Relaxed surfaces of CuAu3Sc4 (Im-3m)

Miller indices refer to the conventional cell with roughly a = 6.7 Å. A slab's termination, or an adsorbate's site, needn't be the most stable one. Unless it was free, the lattice is the bulk crystal's, which may come from another functional.

A (110) slab (9 Au, 3 Cu and 12 Sc atoms), relaxed in r2SCAN with the first 8 atoms held:
24
Lattice="5.806 0 0 -1.9353 5.474 0 0 0 26.7515" pbc="T T F"
Cu 0 0 12.191
Sc 2.903 0 12.191
Sc -0.968 2.737 12.191
Au 1.935 2.737 12.191
Sc 0.968 1.368 14.561
Au 3.871 1.368 14.561
Au 0 4.105 14.561
Sc 2.903 4.105 14.561
Sc 2.903 0 7.408
Sc -0.968 2.737 7.408
Au 0 0 7.587
Cu 1.935 2.737 7.764
Au 3.797 1.421 9.714
Au 0.074 4.053 9.714
Sc 0.944 1.336 9.852
Sc 2.926 4.138 9.852
Sc 2.903 0 16.922
Sc -0.968 2.737 16.922
Au 0 0 17.01
Cu 1.935 2.737 17.087
Au 3.823 1.402 19.117
Au 0.047 4.072 19.117
Sc 0.97 1.372 19.336
Sc 2.9 4.102 19.336

A (211) slab (12 Au, 4 Cu and 16 Sc atoms), relaxed in r2SCAN with the first 16 atoms held:
32
Lattice="5.806 0 0 0 9.4812 0 0 0 24.4795" pbc="T T F"
Sc 0.968 2.37 10.187
Au 3.871 2.37 10.187
Sc 0.968 7.111 10.187
Au 3.871 7.111 10.187
Cu 1.935 0 11.555
Sc 4.838 0 11.555
Au 1.935 4.741 11.555
Sc 4.838 4.741 11.555
Au 0 2.37 12.924
Sc 2.903 2.37 12.924
Au 0 7.111 12.924
Sc 2.903 7.111 12.924
Sc 0.968 0 14.292
Au 3.871 0 14.292
Sc 0.968 4.741 14.292
Cu 3.871 4.741 14.292
Sc 4.873 2.442 7.526
Sc 4.873 7.039 7.526
Au 1.926 2.388 7.636
Au 1.926 7.093 7.636
Sc 2.793 4.741 8.744
Sc 2.811 0 8.774
Au 5.646 0 8.803
Cu 5.58 4.741 8.9
Au 2.053 2.381 15.69
Sc 4.886 2.365 15.706
Au 2.053 7.1 15.69
Sc 4.886 7.116 15.706
Cu 5.76 0 16.688
Au 5.718 4.741 16.787
Sc 2.82 0 16.944
Sc 2.842 4.741 16.944

A (321) slab (18 Au, 6 Cu and 24 Sc atoms), relaxed in r2SCAN with the first 16 atoms held:
48
Lattice="5.806 0 0 -1.9353 14.4828 0 0 0 24.7548" pbc="T T F"
Cu 0 3.103 11.034
Sc 2.903 3.103 11.034
Sc -0.968 10.345 11.034
Au 1.935 10.345 11.034
Sc 0.968 0.517 11.929
Au 3.871 0.517 11.929
Au 0 7.759 11.929
Sc 2.903 7.759 11.929
Sc 0.968 5.172 12.825
Au 3.871 5.172 12.825
Cu 0 12.414 12.825
Sc 2.903 12.414 12.825
Au 1.935 2.586 13.721
Sc 4.838 2.586 13.721
Sc 0.968 9.828 13.721
Au 3.871 9.828 13.721
Au 0.092 6.113 7.646
Sc 3.018 6.358 7.555
Sc -0.831 13.486 7.563
Cu 2.074 13.186 7.858
Sc 3.064 10.688 8.33
Sc 1.047 3.578 8.363
Au 3.956 3.753 8.542
Au 0.169 11.04 8.469
Sc 0.806 8.339 9.123
Sc 4.72 1.067 9.161
Au 1.761 1.052 9.283
Cu 3.626 8.211 9.404
Au 2.041 5.728 10.107
Au 3.885 12.887 10.084
Sc 4.921 5.696 10.17
Sc 0.99 12.947 10.228
Sc 4.765 7.224 14.584
Sc 0.839 14.433 14.556
Au 5.642 0.036 14.655
Cu 1.815 7.234 14.698
Au 0.171 4.717 15.464
Au 2.049 11.916 15.454
Sc 3.014 4.596 15.594
Sc -0.872 11.865 15.608
Cu 3.727 1.838 16.116
Au -0.036 9.149 16.221
Sc 0.815 2.153 16.406
Sc 2.798 9.371 16.403
Au 3.7 6.853 17.058
Au -0.115 14.181 17.088
Sc 0.849 6.681 17.232
Sc 2.749 13.932 17.22

A (111) slab (18 Au, 6 Cu and 24 Sc atoms), relaxed in r2SCAN with the first 16 atoms held:
48
Lattice="9.4812 0 0 4.7406 8.211 0 0 0 25.5444" pbc="T T F"
Cu 4.741 2.737 11.321
Au 9.481 2.737 11.321
Au 7.111 6.842 11.321
Au 11.852 6.842 11.321
Sc 0 0 12.288
Sc 4.741 0 12.288
Sc 2.37 4.105 12.288
Sc 7.111 4.105 12.288
Au 2.37 1.368 13.256
Au 7.111 1.368 13.256
Au 4.741 5.474 13.256
Cu 9.481 5.474 13.256
Sc 4.741 2.737 14.224
Sc 9.481 2.737 14.224
Sc 7.111 6.842 14.224
Sc 11.852 6.842 14.224
Au 2.34 1.351 7.786
Au 7.141 1.351 7.786
Au 4.741 5.509 7.786
Cu 9.481 5.474 8.035
Sc 4.741 2.737 8.439
Sc 9.481 2.716 8.404
Sc 7.093 6.853 8.404
Sc 11.869 6.853 8.404
Au 7.184 4.148 9.331
Au 11.779 4.148 9.331
Au 9.481 8.127 9.331
Cu 0 0 9.514
Sc 2.408 1.39 10.402
Sc 7.073 1.39 10.402
Sc 4.741 5.43 10.402
Sc 9.481 5.474 10.48
Cu 0 0 15.213
Au 4.741 0.004 15.206
Au 2.373 4.104 15.206
Au 7.108 4.104 15.206
Sc 2.341 1.352 16.166
Sc 7.14 1.352 16.166
Sc 4.741 5.508 16.166
Sc 9.481 5.474 16.188
Cu 4.741 2.737 16.983
Au 9.481 2.715 17.131
Au 7.092 6.853 17.131
Au 11.87 6.853 17.131
Sc 0 0 17.964
Sc 4.741 0.063 17.967
Sc 2.425 4.074 17.967
Sc 7.056 4.074 17.967
